Relaxed structures: R-3m TlBiS2(01-12) on P63/mmc MoSe2(0001)

3 cells of TlBiS2(01-12) on 10 of MoSe2(0001), with [20-2-1] along [5-4-10]; the film is strained by +3.6% and −3.6% in the plane and +0.1% along its normal. The learned potential PET-MAD placed the film on the substrate, for up to three pairs of terminations. DFT then relaxed up to 6 Å on each side of the interface, with the rest of the substrate held and the rest of the film rigid, and the same atoms of each slab alone.

The interface (21 Bi, 40 Mo, 42 S, 80 Se and 21 Tl atoms), relaxed in r2SCAN+rVV10:
204
Lattice="-1.655 8.5995 0 -9.9299 -5.733 0 0 0 64" pbc="T T F"
Se -9.925 -1.911 7.386
Se -6.615 -1.911 7.386
Se -8.27 0.955 7.386
Se -4.96 0.955 7.386
Se -1.65 0.955 7.386
Se -9.925 3.822 7.386
Se -6.615 3.822 7.386
Se -3.305 3.822 7.386
Se -4.96 6.688 7.386
Se -1.65 6.688 7.386
Mo -9.927 -3.823 9.04
Mo -8.272 -0.956 9.04
Mo -4.962 -0.956 9.04
Mo -9.927 1.91 9.04
Mo -6.617 1.91 9.04
Mo -3.307 1.91 9.04
Mo -8.272 4.777 9.04
Mo -4.962 4.777 9.04
Mo -1.652 4.777 9.04
Mo -3.307 7.643 9.04
Se -9.928 -1.913 10.689
Se -6.617 -1.912 10.689
Se -8.273 0.954 10.689
Se -4.963 0.954 10.689
Se -1.653 0.954 10.689
Se -9.928 3.82 10.689
Se -6.617 3.821 10.689
Se -3.308 3.82 10.689
Se -4.963 6.687 10.689
Se -1.653 6.687 10.689
Se -9.93 -3.822 13.974
Se -6.62 -3.822 13.974
Se -8.275 -0.956 13.974
Se -4.965 -0.956 13.974
Se -1.655 -0.956 13.974
Se -9.93 1.911 13.974
Se -6.62 1.911 13.974
Se -3.31 1.911 13.974
Se -4.965 4.777 13.974
Se -1.655 4.778 13.974
Mo -8.275 -4.777 15.633
Mo -9.93 -1.911 15.633
Mo -6.62 -1.911 15.633
Mo -3.31 -1.911 15.633
Mo -8.275 0.955 15.633
Mo -4.965 0.955 15.633
Mo -1.655 0.956 15.633
Mo -6.62 3.822 15.633
Mo -3.31 3.822 15.633
Mo -1.655 6.689 15.633
Se -9.93 -3.822 17.293
Se -6.62 -3.822 17.293
Se -8.275 -0.956 17.293
Se -4.965 -0.956 17.293
Se -1.655 -0.956 17.293
Se -9.93 1.911 17.293
Se -6.62 1.911 17.293
Se -3.31 1.911 17.293
Se -4.965 4.777 17.293
Se -1.655 4.778 17.293
Se -8.275 -4.777 20.537
Se -9.93 -1.911 20.537
Se -6.62 -1.911 20.537
Se -3.31 -1.911 20.537
Se -8.275 0.955 20.537
Se -4.965 0.955 20.537
Se -1.655 0.956 20.537
Se -6.62 3.822 20.537
Se -3.31 3.822 20.537
Se -1.655 6.689 20.537
Mo -9.93 -3.822 22.196
Mo -6.62 -3.822 22.196
Mo -8.275 -0.956 22.196
Mo -4.965 -0.956 22.196
Mo -1.655 -0.956 22.196
Mo -9.93 1.911 22.196
Mo -6.62 1.911 22.196
Mo -3.31 1.911 22.196
Mo -4.965 4.777 22.196
Mo -1.655 4.778 22.196
Se -8.275 -4.777 23.856
Se -9.93 -1.911 23.856
Se -6.62 -1.911 23.856
Se -3.31 -1.911 23.856
Se -8.275 0.955 23.856
Se -4.965 0.955 23.856
Se -1.655 0.956 23.856
Se -6.62 3.822 23.856
Se -3.31 3.822 23.856
Se -1.655 6.689 23.856
Se -9.932 -3.811 27.121
Se -6.626 -3.818 27.119
Se -8.284 -0.953 27.129
Se -4.979 -0.958 27.11
Se -1.657 -0.945 27.112
Se -9.936 1.926 27.123
Se -6.637 1.917 27.106
Se -3.319 1.919 27.102
Se -4.965 4.784 27.105
Se -1.652 4.788 27.119
Mo -8.279 -4.767 28.786
Mo -9.938 -1.906 28.787
Mo -6.624 -1.911 28.78
Mo -3.315 -1.901 28.762
Mo -8.285 0.965 28.776
Mo -4.98 0.96 28.753
Mo -1.668 0.966 28.767
Mo -6.617 3.825 28.768
Mo -3.312 3.827 28.766
Mo -1.661 6.703 28.774
Se -9.951 -3.821 30.431
Se -8.279 -0.948 30.442
Se -4.966 -0.946 30.429
Se -1.666 -0.943 30.432
Se -9.936 1.92 30.445
Se -6.624 1.911 30.425
Se -3.339 1.908 30.411
Se -8.258 4.777 30.428
Se -4.954 4.796 30.409
Se -1.666 4.798 30.43
S -8.203 -3.773 33.363
S -2.104 2.939 33.365
S -6.029 3.855 33.366
Tl -7.615 -1.308 34.504
Tl -1.538 5.399 34.514
Tl -5.417 6.323 34.482
Bi -0.458 1.363 34.761
Bi -4.316 2.315 34.762
Bi -8.196 3.252 34.769
S -6.032 -3.326 36.392
S -9.886 -2.358 36.402
S -3.824 4.334 36.383
S -2.721 0.662 36.537
S -6.562 1.612 36.535
S -10.448 2.564 36.558
Tl -5.115 -0.555 38.084
Tl -8.973 0.406 38.088
Tl -2.915 7.097 38.087
Bi -8.215 -3.98 38.18
Bi -2.145 2.707 38.181
Bi -6.009 3.663 38.18
S -0.475 1.182 39.804
S -4.337 2.137 39.804
S -8.198 3.093 39.804
S -7.586 -1.732 39.912
S -1.518 4.957 39.912
S -5.38 5.913 39.912
Bi -5.944 -3.319 41.552
Bi -9.805 -2.363 41.552
Tl -2.909 0.027 41.55
Tl -6.771 0.982 41.55
Tl -10.632 1.938 41.55
Bi -3.737 4.325 41.552
S -8.163 -3.952 43.189
S -2.095 2.737 43.189
S -5.957 3.692 43.189
S -5.344 -1.132 43.297
S -9.206 -0.176 43.297
S -3.138 6.512 43.297
Bi -7.563 -1.763 44.937
Tl -0.667 0.626 44.935
Tl -4.529 1.582 44.935
Tl -8.39 2.537 44.935
Bi -1.495 4.925 44.937
Bi -5.357 5.881 44.937
S -5.921 -3.352 46.575
S -9.783 -2.396 46.575
S -3.715 4.292 46.575
S -3.102 -0.532 46.683
S -6.964 0.423 46.683
S -10.826 1.379 46.683
Tl -8.355 -4.507 48.321
Bi -5.321 -1.164 48.323
Bi -9.183 -0.208 48.323
Tl -2.287 2.182 48.321
Tl -6.149 3.137 48.321
Bi -3.115 6.481 48.323
S -7.541 -1.797 49.96
S -1.473 4.892 49.96
S -5.334 5.848 49.96
S -0.861 0.068 50.068
S -4.722 1.023 50.068
S -8.584 1.979 50.068
Bi -3.041 -0.474 51.705
Bi -6.903 0.482 51.705
Bi -10.765 1.437 51.705
Tl -10.011 -2.986 51.785
Tl -3.942 3.703 51.785
Tl -7.804 4.658 51.785
S -2.48 1.551 53.35
S -6.342 2.506 53.35
S -10.204 3.462 53.35
S -5.234 -1.169 53.483
S -9.096 -0.214 53.483
S -3.027 6.475 53.483
Bi -0.88 -0.14 55.156
Bi -4.742 0.815 55.156
Bi -8.604 1.771 55.156
Tl -7.524 -2.19 55.313
Tl -1.456 4.499 55.313
Tl -5.318 5.455 55.313
S -3.052 -0.674 56.611
S -6.913 0.282 56.611
S -10.775 1.237 56.611

The strained slab of R-3m TlBiS2(01-12) alone (21 Bi, 42 S and 21 Tl atoms), relaxed in r2SCAN+rVV10:
84
Lattice="-1.655 8.5995 0 -9.9299 -5.733 0 0 0 38.4" pbc="T T F"
S -8.192 -3.744 7.552
S -2.123 2.944 7.553
S -5.986 3.9 7.553
Tl -7.609 -1.363 8.913
Tl -1.54 5.326 8.912
Tl -5.402 6.282 8.911
Bi -0.444 1.413 8.97
Bi -4.306 2.369 8.97
Bi -8.168 3.324 8.97
S -6.024 -3.297 10.654
S -9.885 -2.342 10.654
S -3.817 4.346 10.654
S -2.703 0.681 10.783
S -6.564 1.637 10.783
S -10.426 2.592 10.783
Tl -5.101 -0.526 12.333
Tl -8.963 0.429 12.333
Tl -2.894 7.118 12.333
Bi -8.214 -3.994 12.444
Bi -2.145 2.695 12.444
Bi -6.007 3.651 12.444
S -0.468 1.194 14.07
S -4.33 2.149 14.07
S -8.191 3.105 14.07
S -7.579 -1.72 14.178
S -1.511 4.969 14.178
S -5.372 5.924 14.178
Bi -5.936 -3.307 15.818
Bi -9.798 -2.351 15.818
Tl -2.902 0.038 15.816
Tl -6.763 0.994 15.816
Tl -10.625 1.949 15.816
Bi -3.73 4.337 15.818
S -8.156 -3.94 17.455
S -2.088 2.749 17.455
S -5.949 3.704 17.455
S -5.337 -1.12 17.563
S -9.199 -0.164 17.563
S -3.131 6.524 17.563
Bi -7.556 -1.751 19.203
Tl -0.66 0.638 19.201
Tl -4.522 1.594 19.201
Tl -8.383 2.549 19.201
Bi -1.488 4.937 19.203
Bi -5.35 5.893 19.203
S -5.914 -3.34 20.84
S -9.776 -2.384 20.84
S -3.708 4.304 20.84
S -3.095 -0.52 20.948
S -6.957 0.435 20.948
S -10.819 1.391 20.948
Tl -8.348 -4.495 22.586
Bi -5.314 -1.152 22.588
Bi -9.176 -0.196 22.588
Tl -2.28 2.193 22.586
Tl -6.141 3.149 22.586
Bi -3.108 6.492 22.588
S -7.534 -1.785 24.226
S -1.466 4.904 24.226
S -5.327 5.859 24.226
S -0.853 0.08 24.334
S -4.715 1.035 24.334
S -8.577 1.991 24.334
Bi -3.034 -0.462 25.97
Bi -6.896 0.493 25.97
Bi -10.758 1.449 25.97
Tl -10.004 -2.974 26.05
Tl -3.935 3.715 26.05
Tl -7.797 4.67 26.05
S -2.473 1.563 27.616
S -6.335 2.518 27.616
S -10.196 3.474 27.616
S -5.227 -1.157 27.749
S -9.088 -0.202 27.749
S -3.02 6.487 27.749
Bi -0.873 -0.128 29.422
Bi -4.735 0.827 29.422
Bi -8.597 1.783 29.422
Tl -7.517 -2.178 29.579
Tl -1.449 4.511 29.579
Tl -5.311 5.466 29.579
S -3.045 -0.662 30.877
S -6.906 0.294 30.877
S -10.768 1.249 30.877
